Relaxed structures from a DFT study of one Cr atom on free-standing monolayer 1H-WSe2 with O in place of one Se of the upper face

They can include metastable forms and reference structures, such as a clean host or a free molecule. Learned potentials proposed many of the starting structures, and made any amorphous part.

A slab (CrOSe53W27, net moment 4 μB), relaxed in r2SCAN+rVV10:
82
Lattice="14.8463 8.5715 0 -14.8463 8.5715 0 0 0 17" pbc="T T F"
Se -0.001 17.128 6.115
Se -1.664 2.846 6.292
Se 1.662 2.846 6.292
Se -6.602 5.713 6.349
Se -3.304 5.706 6.341
Se -0.001 5.714 6.323
Se 3.302 5.706 6.341
Se 6.6 5.713 6.349
Se -11.55 8.581 6.301
Se -8.251 8.572 6.344
Se -1.654 8.565 6.347
Se 1.651 8.565 6.347
Se 8.249 8.572 6.344
Se 11.548 8.581 6.301
Se -9.89 11.428 6.334
Se -3.294 11.424 6.346
Se -0.001 11.414 6.336
Se 3.291 11.424 6.346
Se 9.888 11.428 6.334
Se -4.949 14.283 6.332
Se -1.636 14.276 6.311
Se 1.634 14.276 6.311
Se 4.947 14.283 6.332
Se -4.951 8.568 6.354
Se 4.948 8.568 6.354
Se -6.595 11.426 6.351
Se 6.592 11.426 6.351
W -1.556 0.902 7.896
W 1.553 0.902 7.896
W -0.001 15.338 7.911
W -3.294 3.784 7.991
W -0.001 3.782 7.959
W 3.292 3.784 7.991
W -8.26 6.668 8.008
W -4.948 6.658 8.015
W -1.648 6.65 8.003
W 1.646 6.65 8.003
W 4.946 6.658 8.015
W 8.258 6.668 8.008
W 11.567 6.677 7.975
W -9.918 9.526 7.993
W -6.604 9.52 8.017
W -3.298 9.522 8.016
W -0.001 9.515 8.01
W 3.296 9.522 8.016
W 6.602 9.52 8.017
W 9.916 9.526 7.993
W -8.249 12.378 8.012
W -4.939 12.386 8.009
W -1.635 12.387 7.995
W 1.632 12.387 7.995
W 4.937 12.386 8.009
W 8.247 12.378 8.012
W 3.277 15.248 7.975
O -0.001 0.018 8.989
Se -1.608 2.77 9.62
Se 1.605 2.77 9.62
Se -11.652 8.582 9.629
Se 11.649 8.582 9.629
Se -9.927 5.73 9.663
Se -6.606 5.713 9.676
Se -3.289 5.684 9.668
Se -0.001 5.67 9.654
Se 3.287 5.684 9.668
Se 6.604 5.713 9.676
Se 9.925 5.73 9.663
Se -8.276 8.573 9.673
Se -4.95 8.566 9.681
Se -1.648 8.555 9.675
Se 1.646 8.555 9.675
Se 4.948 8.566 9.681
Se 8.274 8.573 9.673
Se -9.913 11.418 9.668
Se -6.594 11.431 9.677
Se -3.284 11.442 9.674
Se -0.001 11.432 9.672
Se 3.282 11.442 9.674
Se 6.591 11.431 9.677
Se 9.91 11.418 9.668
Se -1.616 14.357 9.66
Se 1.613 14.357 9.66
Cr -0.001 16.168 10.885

A slab (CrOSe53W27, net moment 4 μB), relaxed in r2SCAN+rVV10:
82
Lattice="14.8463 8.5715 0 -14.8463 8.5715 0 0 0 17" pbc="T T F"
Se 14.835 8.566 6.092
Se -1.667 2.842 6.282
Se 1.659 2.848 6.276
Se 4.953 2.86 6.316
Se -6.606 5.715 6.33
Se -3.307 5.703 6.327
Se -0.005 5.712 6.309
Se 3.298 5.709 6.324
Se 6.597 5.716 6.334
Se 9.895 5.713 6.319
Se -11.551 8.585 6.276
Se -8.254 8.573 6.324
Se -4.954 8.567 6.336
Se -1.657 8.564 6.331
Se 1.646 8.566 6.33
Se 4.942 8.57 6.336
Se 8.242 8.573 6.325
Se 11.542 8.579 6.29
Se -6.599 11.427 6.334
Se -3.301 11.423 6.325
Se -0.006 11.416 6.316
Se 3.285 11.428 6.327
Se 6.588 11.427 6.331
Se 9.883 11.431 6.316
Se -1.646 14.279 6.29
Se 1.627 14.279 6.282
Se 4.943 14.283 6.309
W 1.554 0.898 7.872
W -0.004 3.78 7.947
W 13.285 9.469 7.886
W -0.004 15.343 7.885
W 3.272 15.25 7.947
W -3.299 3.782 7.977
W 3.29 3.788 7.974
W 6.594 3.807 7.995
W -1.652 6.65 7.988
W -8.266 6.668 7.988
W -4.953 6.658 7.998
W 1.642 6.652 7.988
W 4.941 6.66 7.998
W 8.254 6.671 7.993
W 11.564 6.677 7.966
W -9.921 9.527 7.974
W -6.608 9.521 7.998
W -3.302 9.523 7.998
W -0.004 9.519 7.993
W 3.29 9.525 7.998
W 6.595 9.522 7.998
W 9.906 9.528 7.97
W -4.943 12.385 7.993
W -1.642 12.386 7.971
W 1.625 12.396 7.977
W 4.933 12.388 7.988
W 8.241 12.381 7.993
O 0.006 0.004 8.965
Se -1.609 2.77 9.614
Se 1.606 2.765 9.602
Se 4.93 2.847 9.649
Se -0.004 5.671 9.639
Se 9.92 5.727 9.649
Se -11.649 8.581 9.602
Se 11.639 8.574 9.638
Se 4.909 14.305 9.639
Se -1.602 14.365 9.637
Se 1.593 14.366 9.614
Se -6.614 5.714 9.658
Se -3.294 5.683 9.653
Se 3.284 5.686 9.653
Se 6.6 5.715 9.66
Se -8.281 8.573 9.653
Se -4.955 8.567 9.663
Se -1.652 8.558 9.657
Se 1.642 8.559 9.658
Se 4.942 8.57 9.664
Se 8.267 8.576 9.656
Se -6.598 11.431 9.66
Se -3.286 11.443 9.656
Se -0.007 11.438 9.651
Se 3.274 11.449 9.653
Se 6.585 11.434 9.657
Se 9.901 11.418 9.651
Cr 14.083 8.131 10.908

A slab (CrOSe53W27, net moment 4 μB), relaxed in r2SCAN+rVV10:
82
Lattice="14.8463 8.5715 0 -14.8463 8.5715 0 0 0 17" pbc="T T F"
Se 14.845 8.569 5.819
Se -9.896 5.713 6.048
Se 9.893 5.713 6.048
Se -11.558 8.589 6.027
Se 11.556 8.589 6.027
Se -1.637 14.277 6.018
Se 1.635 14.277 6.018
Se -4.949 2.866 6.068
Se -1.649 2.854 6.058
Se 1.647 2.854 6.058
Se 4.947 2.866 6.068
Se -6.6 5.719 6.076
Se -3.302 5.711 6.078
Se -0.001 5.706 6.083
Se 3.3 5.711 6.078
Se 6.598 5.719 6.076
Se -8.259 8.579 6.071
Se -4.953 8.572 6.081
Se -1.655 8.564 6.081
Se 1.652 8.564 6.081
Se 4.951 8.572 6.081
Se 8.256 8.579 6.071
Se -6.6 11.429 6.073
Se -3.297 11.428 6.066
Se -0.001 11.415 6.06
Se 3.295 11.428 6.066
Se 6.598 11.429 6.073
W -13.306 9.451 7.632
W 13.304 9.451 7.632
W -0.001 15.345 7.62
W -6.601 3.811 7.739
W -3.298 3.799 7.734
W -0.001 3.79 7.737
W 3.295 3.799 7.734
W 6.599 3.811 7.739
W -8.264 6.671 7.731
W -4.952 6.665 7.746
W -1.658 6.658 7.745
W 1.655 6.658 7.745
W 4.95 6.665 7.746
W 8.261 6.671 7.731
W -9.926 9.53 7.725
W -6.608 9.526 7.741
W -3.301 9.531 7.743
W -0.001 9.522 7.741
W 3.299 9.531 7.743
W 6.606 9.526 7.741
W 9.924 9.53 7.725
W -4.942 12.39 7.729
W -1.637 12.396 7.716
W 1.634 12.396 7.716
W 4.94 12.39 7.729
W -3.28 15.246 7.687
W 3.278 15.246 7.687
O -0.001 17.123 8.664
Se -11.642 8.568 9.349
Se 11.64 8.568 9.349
Se -1.594 14.36 9.342
Se 1.592 14.36 9.342
Se -1.641 2.748 9.389
Se 1.638 2.748 9.389
Se -6.614 5.719 9.404
Se -3.302 5.697 9.414
Se -0.001 5.718 9.43
Se 3.3 5.697 9.414
Se 6.611 5.719 9.404
Se -8.279 8.576 9.397
Se -4.955 8.576 9.408
Se -1.654 8.574 9.408
Se 1.651 8.574 9.408
Se 4.953 8.576 9.408
Se 8.277 8.576 9.397
Se -9.905 11.421 9.401
Se -6.592 11.436 9.401
Se -0.001 11.447 9.392
Se 6.59 11.436 9.401
Se 9.902 11.421 9.401
Se -3.285 11.454 9.395
Se 3.282 11.454 9.395
Se -4.915 14.303 9.382
Se 4.913 14.303 9.382
Cr -0.001 3.755 11.181

A slab (CrOSe53W27, net moment 4 μB), relaxed in r2SCAN+rVV10:
82
Lattice="14.8463 8.5715 0 -14.8463 8.5715 0 0 0 17" pbc="T T F"
Se -0.001 0.018 6.092
Se -4.959 2.875 6.316
Se -1.659 2.864 6.291
Se 1.657 2.864 6.291
Se 4.956 2.875 6.316
Se -9.899 5.726 6.309
Se -6.602 5.73 6.332
Se -3.304 5.725 6.326
Se -0.001 5.724 6.32
Se 3.302 5.725 6.326
Se 6.6 5.73 6.332
Se 9.897 5.726 6.309
Se -11.553 8.6 6.282
Se -8.255 8.59 6.327
Se -4.951 8.584 6.337
Se -1.652 8.578 6.334
Se 1.65 8.578 6.334
Se 4.949 8.584 6.337
Se 8.253 8.59 6.328
Se 11.551 8.6 6.282
Se -6.596 11.441 6.33
Se -3.296 11.439 6.325
Se -0.001 11.429 6.317
Se 3.294 11.439 6.325
Se 6.593 11.441 6.33
Se -1.638 14.288 6.276
Se 1.635 14.288 6.276
W -1.558 0.91 7.886
W 1.556 0.91 7.886
W -11.572 6.691 7.948
W 11.57 6.691 7.948
W -0.001 15.355 7.873
W -6.602 3.822 7.993
W -3.3 3.806 7.971
W -0.001 3.796 7.967
W 3.297 3.806 7.971
W 6.6 3.822 7.993
W -8.263 6.683 7.989
W -4.95 6.676 7.999
W -1.651 6.665 7.994
W 1.648 6.665 7.994
W 4.947 6.676 7.999
W 8.261 6.683 7.989
W -9.923 9.544 7.978
W -6.605 9.538 7.998
W -3.298 9.54 7.999
W -0.001 9.535 7.995
W 3.296 9.54 7.999
W 6.603 9.538 7.998
W 9.921 9.544 7.978
W -4.94 12.401 7.988
W -1.637 12.406 7.974
W 1.635 12.406 7.974
W 4.938 12.401 7.988
O 14.845 8.57 8.965
Se -1.606 2.782 9.638
Se 1.604 2.782 9.638
Se -9.935 5.746 9.64
Se -0.001 5.695 9.65
Se 9.932 5.746 9.64
Se -11.645 8.586 9.614
Se 11.643 8.586 9.614
Se -0.001 11.456 9.65
Se -1.592 14.375 9.602
Se 1.59 14.375 9.602
Se -4.939 2.865 9.651
Se 4.936 2.865 9.651
Se -6.611 5.729 9.658
Se -3.295 5.702 9.656
Se 3.292 5.702 9.656
Se 6.609 5.729 9.658
Se -8.279 8.589 9.653
Se -4.951 8.585 9.664
Se -1.649 8.576 9.66
Se 1.647 8.576 9.66
Se 4.949 8.585 9.664
Se 8.276 8.589 9.653
Se -6.592 11.448 9.659
Se 6.59 11.448 9.659
Se -3.284 11.462 9.653
Se 3.281 11.462 9.653
Cr -0.002 0.886 10.908

A slab (CrOSe53W27, net moment 4 μB), relaxed in r2SCAN+rVV10:
82
Lattice="14.8463 8.5715 0 -14.8463 8.5715 0 0 0 17" pbc="T T F"
Cr -1.751 1.01 5.853
Se -14.809 8.549 7.489
Se -1.663 2.885 7.718
Se 1.673 2.853 7.745
Se 11.516 8.568 7.718
Se -1.635 14.267 7.745
Se -4.968 2.868 7.783
Se 4.96 2.863 7.798
Se -9.895 5.712 7.789
Se -6.604 5.72 7.812
Se -3.307 5.719 7.801
Se 0.005 5.725 7.784
Se 3.305 5.713 7.807
Se 6.598 5.717 7.814
Se -11.54 8.586 7.752
Se -8.249 8.575 7.808
Se -4.951 8.573 7.821
Se -1.652 8.569 7.814
Se 1.652 8.571 7.815
Se 4.946 8.572 7.821
Se 8.239 8.574 7.801
Se -6.598 11.425 7.815
Se -3.296 11.423 7.807
Se 0 11.415 7.798
Se 3.295 11.427 7.808
Se 6.59 11.43 7.812
Se -4.956 14.275 7.784
Se 1.64 14.272 7.751
W -1.554 0.897 9.311
W 1.553 0.897 9.343
W -0.001 15.349 9.343
W -3.3 3.788 9.444
W 0.008 3.784 9.415
W -11.571 6.68 9.42
W 9.915 9.534 9.444
W -3.274 15.243 9.415
W -6.603 3.812 9.473
W 3.295 3.79 9.454
W 6.599 3.81 9.477
W -8.262 6.671 9.471
W -4.95 6.662 9.48
W -1.647 6.652 9.466
W 1.649 6.657 9.47
W 4.947 6.662 9.482
W 8.262 6.671 9.466
W -9.919 9.529 9.456
W -6.605 9.524 9.483
W -3.297 9.526 9.482
W 0 9.522 9.477
W 3.295 9.529 9.483
W 6.601 9.526 9.48
W -4.941 12.386 9.47
W -1.635 12.394 9.454
W 1.634 12.396 9.455
W 4.937 12.391 9.471
O -0.009 0.004 10.351
Se -1.61 2.754 11.05
Se 11.655 8.588 11.05
Se -4.934 2.848 11.123
Se 1.606 2.765 11.071
Se 4.933 2.849 11.131
Se -9.939 5.738 11.12
Se -6.61 5.716 11.14
Se -3.29 5.68 11.128
Se 0.001 5.666 11.115
Se 3.289 5.686 11.135
Se 6.611 5.719 11.14
Se -11.653 8.584 11.073
Se -8.28 8.576 11.137
Se -4.95 8.57 11.147
Se -1.647 8.557 11.14
Se 1.646 8.562 11.143
Se 4.95 8.572 11.147
Se 8.281 8.579 11.128
Se -6.592 11.435 11.143
Se -0.001 11.446 11.131
Se 6.591 11.437 11.14
Se -3.281 11.451 11.135
Se 3.279 11.453 11.137
Se -4.907 14.308 11.115
Se -1.592 14.369 11.07
Se 1.585 14.37 11.072

A slab (CrOSe53W27, net moment 4 μB), relaxed in r2SCAN+rVV10:
82
Lattice="14.8463 8.5715 0 -14.8463 8.5715 0 0 0 17" pbc="T T F"
Cr -0.001 2.059 5.778
Se -0.001 17.132 7.581
Se -1.671 2.849 7.805
Se 1.669 2.849 7.806
Se -0.001 5.722 7.849
Se -11.544 8.579 7.819
Se 11.542 8.579 7.819
Se -1.633 14.272 7.834
Se 1.631 14.272 7.834
Se 4.961 2.864 7.872
Se -6.603 5.716 7.89
Se -3.31 5.712 7.879
Se 3.308 5.712 7.879
Se 6.6 5.716 7.89
Se -8.251 8.574 7.882
Se -4.952 8.571 7.895
Se -1.654 8.568 7.888
Se 1.652 8.568 7.888
Se 4.949 8.571 7.895
Se 8.249 8.574 7.882
Se -6.595 11.426 7.889
Se -3.296 11.426 7.884
Se -0.001 11.415 7.875
Se 3.294 11.426 7.884
Se 6.593 11.426 7.889
Se 9.883 11.435 7.871
Se -4.952 14.28 7.864
Se 4.95 14.28 7.864
W 1.548 0.893 9.407
W 13.296 9.464 9.406
W -0.001 15.344 9.441
W -3.3 3.792 9.536
W -0.001 3.781 9.477
W 3.298 3.792 9.536
W -1.65 6.649 9.539
W 1.648 6.649 9.539
W -8.263 6.669 9.545
W 8.261 6.669 9.545
W -9.924 9.529 9.526
W 9.922 9.529 9.526
W -4.94 12.387 9.547
W -1.636 12.393 9.534
W 1.634 12.393 9.534
W 4.938 12.387 9.546
W -3.275 15.247 9.495
W 3.273 15.247 9.495
W -4.951 6.662 9.556
W 4.948 6.662 9.557
W -6.606 9.524 9.557
W -3.298 9.526 9.556
W -0.001 9.52 9.55
W 3.296 9.526 9.557
W 6.604 9.523 9.556
W -8.246 12.38 9.552
W 8.244 12.38 9.552
O -0.001 -0.001 10.441
Se -1.604 2.761 11.137
Se 1.602 2.762 11.137
Se -11.657 8.583 11.142
Se 11.654 8.583 11.142
Se 4.933 2.847 11.206
Se -6.611 5.716 11.216
Se -3.291 5.687 11.21
Se -0.001 5.66 11.183
Se 3.288 5.687 11.21
Se 6.609 5.716 11.216
Se 9.937 5.736 11.194
Se -8.284 8.576 11.207
Se -4.952 8.57 11.222
Se -1.648 8.555 11.213
Se 1.645 8.555 11.213
Se 4.95 8.571 11.222
Se 8.281 8.576 11.208
Se -6.592 11.434 11.218
Se -3.283 11.448 11.212
Se -0.001 11.44 11.208
Se 3.28 11.448 11.212
Se 6.59 11.434 11.217
Se 9.911 11.418 11.206
Se 4.908 14.307 11.194
Se -1.595 14.362 11.157
Se 1.593 14.362 11.157

A slab (CrOSe53W27, net moment 2 μB), relaxed in r2SCAN+rVV10:
82
Lattice="14.8463 8.5715 0 -14.8463 8.5715 0 0 0 17" pbc="T T F"
Se 1.661 2.961 6.522
Se -11.464 8.548 6.522
Se 0.052 0.042 6.633
Se -1.649 2.803 6.647
Se -4.938 2.871 6.623
Se 4.969 2.881 6.555
Se -9.907 5.72 6.613
Se -6.589 5.715 6.612
Se -3.287 5.69 6.628
Se -0.011 5.722 6.613
Se 6.594 5.742 6.572
Se 9.883 5.719 6.574
Se 3.305 5.765 6.576
Se -8.212 8.569 6.576
Se -4.929 8.557 6.6
Se -1.642 8.573 6.613
Se 1.644 8.598 6.611
Se 4.936 8.615 6.6
Se 8.236 8.595 6.591
Se 11.541 8.586 6.601
Se -6.587 11.429 6.572
Se -3.295 11.425 6.591
Se 0.007 11.449 6.623
Se 3.274 11.47 6.628
Se 6.593 11.454 6.613
Se -1.651 14.292 6.601
Se 1.593 14.332 6.646
W 1.81 1.059 8.133
W 6.609 3.828 8.229
W 3.321 3.851 8.222
W 4.951 6.698 8.249
W 8.238 6.68 8.245
W -9.862 9.539 8.222
W -6.582 9.529 8.249
W -4.953 12.385 8.245
W -6.598 3.818 8.283
W -3.282 3.788 8.304
W 0.015 3.806 8.267
W -11.554 6.7 8.267
W -8.243 6.68 8.265
W -4.939 6.661 8.28
W -1.65 6.67 8.285
W 1.653 6.683 8.265
W 11.518 6.662 8.254
W 13.186 9.426 8.304
W -3.296 9.526 8.268
W -0.003 9.539 8.283
W 6.591 9.544 8.268
W 9.879 9.527 8.271
W 3.288 9.553 8.28
W -1.667 12.382 8.271
W 1.628 12.425 8.304
W 4.941 12.398 8.285
W -0.099 15.295 8.304
O 14.298 8.265 9.604
Se 1.686 2.899 9.91
Se 4.968 2.88 9.885
Se -9.902 5.739 9.934
Se -6.601 5.726 9.943
Se 0.008 5.717 9.934
Se 3.315 5.734 9.914
Se 6.596 5.725 9.907
Se 9.872 5.712 9.915
Se 11.489 8.546 9.944
Se -11.506 8.601 9.91
Se -8.234 8.594 9.915
Se -4.946 8.577 9.932
Se -1.653 8.581 9.946
Se 1.648 8.582 9.943
Se 4.944 8.59 9.932
Se 8.229 8.572 9.928
Se -6.601 11.44 9.907
Se -3.319 11.431 9.928
Se 6.594 11.44 9.946
Se -1.711 14.267 9.944
Se -1.599 2.781 9.955
Se -3.29 5.705 9.955
Se -0.017 11.447 9.951
Se 9.895 11.423 9.951
Se 3.285 11.459 9.956
Se 1.598 14.385 9.954
Cr 0.835 0.501 10.478

A slab (CrOSe53W27), relaxed in r2SCAN+rVV10:
82
Lattice="14.8463 8.5715 0 -14.8463 8.5715 0 0 0 17" pbc="T T F"
Se -14.52 8.497 6.366
Se 11.225 8.541 6.548
Se 1.812 14.174 6.607
Se 9.753 5.663 6.721
Se -11.415 8.591 6.733
Se -1.663 14.398 6.713
Se -9.813 5.694 6.766
Se -6.569 5.729 6.832
Se -8.218 8.591 6.812
Se -4.94 8.602 6.819
Se -1.653 8.565 6.847
Se 1.637 8.551 6.842
Se 8.163 8.582 6.837
Se -6.639 11.437 6.827
Se -0.002 11.433 6.756
Se 3.337 11.379 6.791
Se 6.617 11.418 6.831
Se -3.31 11.464 6.778
Se -4.932 2.921 6.868
Se 1.585 2.896 6.919
Se 4.911 2.892 6.864
Se -3.279 5.7 6.907
Se -0.033 5.655 6.94
Se 3.259 5.695 6.898
Se 6.532 5.718 6.853
Se 4.927 8.547 6.852
Se -1.671 2.55 7.335
W 13.239 8.531 7.919
W 0.269 15.234 8.216
W -11.5 6.647 8.377
W 11.329 6.681 8.354
W -13.11 9.432 8.361
W 1.676 12.392 8.404
W -1.635 12.458 8.39
W -6.61 3.831 8.514
W 6.577 3.819 8.517
W -8.228 6.682 8.474
W -4.955 6.724 8.508
W 4.913 6.665 8.544
W 8.215 6.653 8.488
W -9.873 9.524 8.485
W -6.596 9.543 8.49
W 3.29 9.521 8.499
W 6.562 9.525 8.517
W -3.3 9.582 8.477
W -0.002 9.568 8.476
W 9.833 9.568 8.47
W -4.968 12.41 8.46
W 4.957 12.382 8.461
W 3.266 3.791 8.569
W -3.373 3.863 8.643
W -1.65 6.699 8.567
W 1.629 6.687 8.554
W -0.013 3.858 8.73
O 0.245 16.985 9.308
Cr -0.867 1.309 9.886
Se -1.579 14.486 9.9
Se 11.651 8.645 10.006
Se -9.9 5.725 10.106
Se -11.543 8.512 10.096
Se -3.255 11.529 10.101
Se -0.011 11.524 10.083
Se 3.284 11.459 10.12
Se 1.681 14.315 10.06
Se 1.641 2.693 10.239
Se 3.273 5.711 10.224
Se 6.585 5.719 10.187
Se 9.88 5.721 10.158
Se -6.61 5.75 10.167
Se -3.363 5.841 10.228
Se -8.238 8.576 10.157
Se -4.94 8.642 10.161
Se 1.628 8.634 10.176
Se 4.921 8.584 10.194
Se 8.235 8.569 10.161
Se -1.655 8.662 10.165
Se -9.895 11.408 10.19
Se -6.588 11.447 10.154
Se 6.568 11.449 10.165
Se 9.829 11.426 10.213
Se 0.014 5.833 10.285
Se -1.759 3.323 10.634

A slab (CrOSe53W27), relaxed in r2SCAN+rVV10:
82
Lattice="14.8463 8.5715 0 -14.8463 8.5715 0 0 0 17" pbc="T T F"
Se 0 0.031 6.631
Se -11.319 8.459 6.713
Se 11.317 8.459 6.712
Se -0.001 5.886 6.812
Se -1.698 2.83 6.883
Se 1.695 2.83 6.884
Se -6.561 5.699 6.919
Se -3.279 5.735 6.918
Se 3.277 5.735 6.918
Se 6.558 5.699 6.919
Se -8.168 8.546 6.904
Se 8.165 8.546 6.904
Se -4.916 8.575 6.922
Se -1.654 8.626 6.934
Se 1.652 8.626 6.934
Se 4.914 8.575 6.923
Se -9.881 11.415 6.894
Se -6.601 11.405 6.91
Se -3.297 11.447 6.913
Se 3.295 11.447 6.913
Se 6.599 11.405 6.91
Se 9.879 11.415 6.893
Se -0.001 11.456 6.915
Se -5.018 14.229 6.881
Se 5.016 14.229 6.881
Se -1.645 14.299 6.866
Se 1.643 14.298 6.866
Cr -0.001 1.839 8.337
W -12.864 9.248 8.419
W 12.861 9.249 8.418
W -0.001 15.395 8.448
W -11.478 6.652 8.515
W 11.476 6.652 8.515
W -9.859 9.472 8.542
W 9.856 9.471 8.541
W -3.334 3.812 8.556
W 3.331 3.812 8.556
W -0.001 4.18 8.571
W -8.217 6.643 8.57
W 8.214 6.643 8.57
W -4.919 6.671 8.589
W -1.625 6.717 8.595
W 1.622 6.718 8.595
W 4.917 6.671 8.589
W -6.564 9.514 8.587
W 6.562 9.514 8.587
W -3.298 9.562 8.597
W -0.001 9.572 8.597
W 3.295 9.562 8.597
W -8.253 12.352 8.576
W -4.965 12.366 8.576
W -1.648 12.428 8.565
W 1.646 12.428 8.566
W 4.963 12.366 8.576
W 8.251 12.352 8.575
O -0.002 0.103 9.393
Se -1.623 2.74 10.079
Se 1.621 2.739 10.079
Se -6.576 5.694 10.241
Se -3.278 5.696 10.245
Se 3.276 5.696 10.245
Se 6.574 5.694 10.241
Se -8.215 8.55 10.234
Se 8.213 8.55 10.234
Se -9.909 11.393 10.226
Se 9.907 11.392 10.226
Se -0.001 11.497 10.243
Se -4.971 14.265 10.227
Se 4.968 14.265 10.227
Se -1.605 14.41 10.165
Se 1.603 14.41 10.166
Se -11.453 8.482 10.277
Se 11.451 8.482 10.276
Se -4.926 8.572 10.264
Se -1.654 8.626 10.264
Se 1.652 8.626 10.264
Se 4.924 8.572 10.264
Se -6.603 11.417 10.252
Se 6.601 11.417 10.252
Se -3.287 11.48 10.251
Se 3.285 11.48 10.251
Se -0.001 5.857 10.369

A slab (CrOSe53W27), relaxed in r2SCAN+rVV10:
82
Lattice="14.8463 8.5715 0 -14.8463 8.5715 0 0 0 17" pbc="T T F"
Cr -1.742 1.017 5.854
Se -14.799 8.555 7.489
Se -1.652 2.89 7.719
Se 1.683 2.857 7.745
Se 11.527 8.574 7.719
Se -1.624 14.273 7.745
Se -4.957 2.873 7.782
Se -9.884 5.717 7.788
Se -6.593 5.725 7.811
Se -3.296 5.724 7.8
Se 0.016 5.73 7.783
Se 3.315 5.718 7.806
Se 6.609 5.722 7.813
Se -11.529 8.591 7.751
Se -8.239 8.581 7.807
Se -4.94 8.578 7.819
Se -1.641 8.575 7.813
Se 1.663 8.577 7.813
Se 4.957 8.577 7.819
Se 8.25 8.58 7.8
Se -9.876 11.439 7.797
Se -6.587 11.431 7.813
Se -3.285 11.43 7.806
Se 0.011 11.421 7.796
Se 3.306 11.432 7.807
Se 6.601 11.435 7.811
Se -4.945 14.28 7.783
Se 1.652 14.277 7.751
W -1.543 0.902 9.311
W 1.564 0.902 9.343
W 0.011 15.354 9.342
W -3.29 3.794 9.443
W 0.019 3.79 9.415
W -11.559 6.685 9.419
W 9.925 9.54 9.443
W -3.263 15.248 9.414
W -6.592 3.817 9.472
W 3.305 3.794 9.453
W 6.61 3.815 9.476
W -8.251 6.676 9.47
W -4.939 6.668 9.478
W -1.636 6.657 9.465
W 1.659 6.662 9.469
W 4.958 6.668 9.481
W 8.273 6.676 9.465
W -9.908 9.534 9.454
W -6.594 9.529 9.482
W -3.286 9.532 9.481
W 0.011 9.528 9.476
W 3.306 9.534 9.482
W 6.611 9.531 9.478
W -4.93 12.391 9.469
W -1.624 12.4 9.453
W 1.645 12.402 9.454
W 4.949 12.396 9.47
O 0.002 0.01 10.351
Se -1.599 2.76 11.049
Se 11.666 8.593 11.049
Se 1.617 2.77 11.07
Se -4.923 2.853 11.122
Se 4.944 2.854 11.13
Se -9.928 5.743 11.119
Se -6.598 5.721 11.139
Se -3.279 5.686 11.127
Se 0.012 5.672 11.114
Se 3.3 5.692 11.134
Se 6.622 5.724 11.139
Se -11.642 8.589 11.072
Se -8.268 8.581 11.135
Se -4.939 8.575 11.145
Se -1.636 8.563 11.138
Se 1.657 8.568 11.142
Se 4.96 8.577 11.146
Se 8.292 8.584 11.127
Se -6.582 11.441 11.142
Se 6.602 11.442 11.139
Se -3.27 11.456 11.134
Se 0.01 11.451 11.13
Se 3.29 11.458 11.135
Se -4.897 14.314 11.114
Se -1.581 14.375 11.07
Se 1.597 14.375 11.072

A slab (CrOSe53W27), relaxed in r2SCAN+rVV10:
82
Lattice="14.8463 8.5715 0 -14.8463 8.5715 0 0 0 17" pbc="T T F"
Se 0.495 16.852 5.593
Cr 14.29 8.88 7.448
Se -1.603 2.752 8.034
Se 1.599 2.755 8.006
Se 4.925 2.845 8.004
Se -6.61 5.707 8.01
Se -3.297 5.672 8.023
Se -0.006 5.676 8.021
Se 3.278 5.679 8.009
Se 6.595 5.709 8.011
Se -11.644 8.57 7.985
Se -8.285 8.568 8.005
Se -4.957 8.565 8.011
Se -1.658 8.558 8.011
Se 1.64 8.562 8.008
Se 4.94 8.563 8.011
Se 8.275 8.572 8.022
Se 11.649 8.564 8.034
Se -6.606 11.423 8.008
Se -3.29 11.446 8.009
Se -0.012 11.437 8.004
Se 3.272 11.444 8.005
Se 6.588 11.424 8.01
Se 9.9 11.414 8.019
Se -4.93 14.292 8.021
Se 4.918 14.291 7.998
Se -1.598 14.362 8.006
Se 1.591 14.352 7.986
W -13.385 9.382 9.621
W 0.017 15.454 9.621
W -3.289 3.756 9.691
W -0.004 3.76 9.695
W 3.265 3.761 9.671
W -1.653 6.645 9.678
W 1.64 6.649 9.673
W 4.932 6.648 9.672
W -8.274 6.663 9.666
W -4.955 6.652 9.673
W 8.254 6.661 9.678
W -9.956 9.514 9.664
W -6.621 9.515 9.669
W -3.302 9.528 9.672
W -0.009 9.524 9.671
W 3.285 9.529 9.669
W 6.597 9.518 9.673
W 9.938 9.523 9.692
W -8.263 12.369 9.671
W -4.949 12.379 9.673
W -1.635 12.417 9.671
W 1.618 12.418 9.664
W 4.928 12.387 9.666
W 8.241 12.372 9.676
W -3.269 15.248 9.695
W 3.248 15.255 9.652
W 13.29 9.457 9.79
O 14.823 8.572 10.784
Se 1.603 2.737 11.328
Se -6.617 5.712 11.335
Se -3.305 5.687 11.338
Se -0.001 5.691 11.341
Se 3.279 5.676 11.334
Se 6.589 5.705 11.336
Se -11.667 8.581 11.314
Se -8.291 8.568 11.328
Se -4.96 8.567 11.331
Se -1.657 8.565 11.336
Se 1.641 8.566 11.334
Se 4.936 8.564 11.331
Se 8.258 8.571 11.338
Se -9.925 11.409 11.331
Se -6.609 11.419 11.334
Se -3.287 11.446 11.334
Se -0.008 11.443 11.331
Se 3.27 11.449 11.328
Se 6.58 11.427 11.335
Se -4.94 14.279 11.341
Se 4.908 14.297 11.324
Se -1.58 14.368 11.328
Se 1.571 14.366 11.314
Se -1.623 2.831 11.407
Se 11.571 8.542 11.407
Se 9.894 11.418 11.351
